Relaxed crystal structures

Sc3Pt3Si2 (Cmcm), relaxed in r2SCAN:
{"group": "Cmcm", "cell": {"a": 4.114, "b": 9.797, "c": 13.839}, "sites": [["Sc", "8f", 0, 0.4231, 0.1052], ["Sc", "4c", 0, 0.134, 0.25], ["Pt", "8f", 0, 0.1226, 0.0475], ["Pt", "4c", 0, 0.8458, 0.25], ["Si", "8f", 0, 0.7202, 0.1006]]}

Sc2NiPt2Si2 (Pbam), relaxed in r2SCAN:
{"group": "Pbam", "cell": {"a": 6.426, "b": 8.551, "c": 3.878}, "sites": [["Sc", "4g", 0.3825, 0.1705, 0], ["Ni", "2a", 0, 0, 0], ["Pt", "4h", 0.3076, 0.9137, 0.5], ["Si", "4h", 0.0682, 0.143, 0.5]]}

Sc4Pt5Si3 (Pm), relaxed in r2SCAN:
{"group": "Pm", "cell": {"a": 6.568, "b": 4.138, "c": 7.475, "beta": 89.35}, "sites": [["Sc", "1a", 0.998, 0, 0.701], ["Sc", "1a", 0.4972, 0, 0.8145], ["Sc", "1b", -0.0172, 0.5, 0.2878], ["Sc", "1b", 0.4985, 0.5, 0.1973], ["Pt", "1a", 0.2062, 0, 0.085], ["Pt", "1a", 0.67, 0, 0.4426], ["Pt", "1b", 0.8027, 0.5, 0.8804], ["Pt", "1b", 0.289, 0.5, 0.5825], ["Pt", "1a", 0.7773, 0, 0.1008], ["Si", "1a", 0.2857, 0, 0.4041], ["Si", "1b", 0.1854, 0.5, 0.9097], ["Si", "1b", 0.6764, 0.5, 0.5905]]}

Sc2Pt3Si2 (Pbam), relaxed in revTPSS:
{"group": "Pbam", "cell": {"a": 6.341, "b": 8.664, "c": 4.028}, "sites": [["Sc", "4g", 0.3896, 0.1702, 0], ["Pt", "2a", 0, 0, 0], ["Pt", "4h", 0.3079, 0.9149, 0.5], ["Si", "4h", 0.0754, 0.1514, 0.5]]}

ScPtSi (Pnma), relaxed in revTPSS:
{"group": "Pnma", "cell": {"a": 6.515, "b": 4.127, "c": 7.28}, "sites": [["Sc", "4c", 0, 0.25, 0.7006], ["Pt", "4c", 0.197, 0.25, 0.0831], ["Si", "4c", 0.8038, 0.25, 0.0937]]}
